Relaxed surfaces of OsB2 (Pmmn)

Miller indices refer to the conventional cell with roughly a = 4.7 Å, b = 2.9 Å, c = 4.1 Å. A slab's termination, or an adsorbate's site, needn't be the most stable one. Unless it was free, the lattice is the bulk crystal's, which may come from another functional.

A (110) slab (12 B and 6 Os atoms), relaxed in RPBE:
18
Lattice="4.1046 0 0 0 5.5382 0 0 0 20.2774" pbc="T T F"
B 1.487 1.104 7.283
B 2.618 3.873 7.283
Os 3.479 1.936 7.736
Os 0.626 4.705 7.736
B 1.473 2.714 8.028
B 2.632 5.484 8.028
B 2.613 2.351 9.659
B 1.492 5.12 9.659
Os 3.476 0.363 10.139
Os 0.628 3.132 10.139
B 1.492 1.144 10.619
B 2.613 3.913 10.619
B 2.632 0.78 12.249
B 1.473 3.549 12.249
Os 0.626 1.559 12.541
Os 3.479 4.328 12.541
B 2.618 2.391 12.995
B 1.487 5.16 12.995

A (110) slab with N added as an adsorbate (24 B, 1 N and 12 Os atoms), relaxed in RPBE with the first 20 atoms held:
37
Lattice="4.1046 5.5382 0 -4.1046 5.5382 0 0 0 20.2774" pbc="T T F"
B -1.487 3.873 6.033
B 2.618 3.873 6.033
B -2.618 6.642 6.033
B 1.487 6.642 6.033
Os -0.626 1.936 6.486
Os -3.479 4.705 6.486
Os 0.626 4.705 6.486
Os -0.626 7.474 6.486
B 1.473 2.714 6.778
B -1.473 5.484 6.778
B 2.632 5.484 6.778
B 1.473 8.253 6.778
B -1.492 2.351 8.409
B -2.613 5.12 8.409
B 1.492 5.12 8.409
B -1.492 7.889 8.409
Os 0.628 3.132 8.889
Os -0.628 5.901 8.889
Os 3.476 5.901 8.889
Os 0.628 8.67 8.889
B -1.499 3.922 9.355
B 2.621 3.916 9.368
B -2.61 6.681 9.359
B 1.495 6.686 9.396
B 1.518 3.52 10.928
B -2.576 3.551 10.968
B -1.448 6.304 10.96
B 2.65 6.302 10.972
Os 0.655 1.523 11.296
Os -0.564 4.28 11.308
Os 0.675 7.146 11.334
Os -0.569 9.835 11.284
B -1.428 2.389 11.73
B -2.593 5.172 11.743
B -1.461 7.916 11.734
B 1.613 5.063 11.996
N 0.539 5.536 12.754

A (110) slab with N added as an adsorbate (24 B, 1 N and 12 Os atoms), relaxed in RPBE with the first 20 atoms held:
37
Lattice="4.1046 5.5382 0 -4.1046 5.5382 0 0 0 20.2774" pbc="T T F"
B -1.487 3.873 6.033
B 2.618 3.873 6.033
B -2.618 6.642 6.033
B 1.487 6.642 6.033
Os -0.626 1.936 6.486
Os -3.479 4.705 6.486
Os 0.626 4.705 6.486
Os -0.626 7.474 6.486
B 1.473 2.714 6.778
B -1.473 5.484 6.778
B 2.632 5.484 6.778
B 1.473 8.253 6.778
B -1.492 2.351 8.409
B -2.613 5.12 8.409
B 1.492 5.12 8.409
B -1.492 7.889 8.409
Os 0.628 3.132 8.889
Os -0.628 5.901 8.889
Os 3.476 5.901 8.889
Os 0.628 8.67 8.889
B 1.491 6.689 9.341
B -1.477 3.904 9.385
B 2.597 3.884 9.41
B -2.613 6.709 9.392
B -1.473 6.342 10.901
B -2.606 3.524 10.978
B 2.605 6.303 10.976
Os 0.544 1.431 11.33
Os -0.623 4.355 11.322
Os 0.599 7.093 11.255
Os -0.593 9.866 11.28
B -1.462 2.389 11.734
B -2.6 5.146 11.704
B 1.439 5.205 11.751
B -1.396 7.849 11.959
B 1.53 3.653 12.273
N 1.641 2.382 12.935

A (110) slab with O added as an adsorbate (24 B, 1 O and 12 Os atoms), relaxed in RPBE with the first 20 atoms held:
37
Lattice="4.1046 5.5382 0 -4.1046 5.5382 0 0 0 20.2774" pbc="T T F"
B -1.487 3.873 6.033
B 2.618 3.873 6.033
B -2.618 6.642 6.033
B 1.487 6.642 6.033
Os -0.626 1.936 6.486
Os -3.479 4.705 6.486
Os 0.626 4.705 6.486
Os -0.626 7.474 6.486
B 1.473 2.714 6.778
B -1.473 5.484 6.778
B 2.632 5.484 6.778
B 1.473 8.253 6.778
B -1.492 2.351 8.409
B -2.613 5.12 8.409
B 1.492 5.12 8.409
B -1.492 7.889 8.409
Os 0.628 3.132 8.889
Os -0.628 5.901 8.889
Os 3.476 5.901 8.889
Os 0.628 8.67 8.889
B -1.495 3.915 9.362
B 2.617 3.916 9.372
B -2.614 6.683 9.358
B 1.498 6.685 9.37
B 1.501 3.55 10.934
B -1.46 6.318 10.945
B -2.61 3.561 10.964
B 2.638 6.321 10.962
Os 0.641 1.551 11.296
Os -0.614 4.301 11.301
Os 0.664 7.162 11.286
Os -0.585 9.878 11.289
B -1.451 2.399 11.734
B -2.609 5.179 11.735
B -1.47 7.938 11.716
B 1.552 5.122 11.928
O 0.662 5.492 12.885

A (110) slab with O added as an adsorbate (24 B, 1 O and 12 Os atoms), relaxed in RPBE with the first 20 atoms held:
37
Lattice="4.1046 5.5382 0 -4.1046 5.5382 0 0 0 20.2774" pbc="T T F"
B -1.487 3.873 6.033
B 2.618 3.873 6.033
B -2.618 6.642 6.033
B 1.487 6.642 6.033
Os -0.626 1.936 6.486
Os -3.479 4.705 6.486
Os 0.626 4.705 6.486
Os -0.626 7.474 6.486
B 1.473 2.714 6.778
B -1.473 5.484 6.778
B 2.632 5.484 6.778
B 1.473 8.253 6.778
B -1.492 2.351 8.409
B -2.613 5.12 8.409
B 1.492 5.12 8.409
B -1.492 7.889 8.409
Os 0.628 3.132 8.889
Os -0.628 5.901 8.889
Os 3.476 5.901 8.889
Os 0.628 8.67 8.889
B -1.495 3.913 9.363
B 2.619 3.907 9.366
B -2.611 6.685 9.377
B 1.488 6.689 9.366
B 1.491 3.551 10.891
B -1.466 6.342 10.919
B 2.629 6.321 11.029
B 1.457 9.069 11.02
Os 0.587 1.559 11.315
Os -0.627 4.337 11.283
Os 0.615 7.075 11.286
Os -0.632 9.881 11.281
B 1.47 5.14 11.729
B -2.608 5.162 11.677
B -1.49 2.414 11.761
B -1.499 7.958 12.089
O -2.319 7.638 13.094
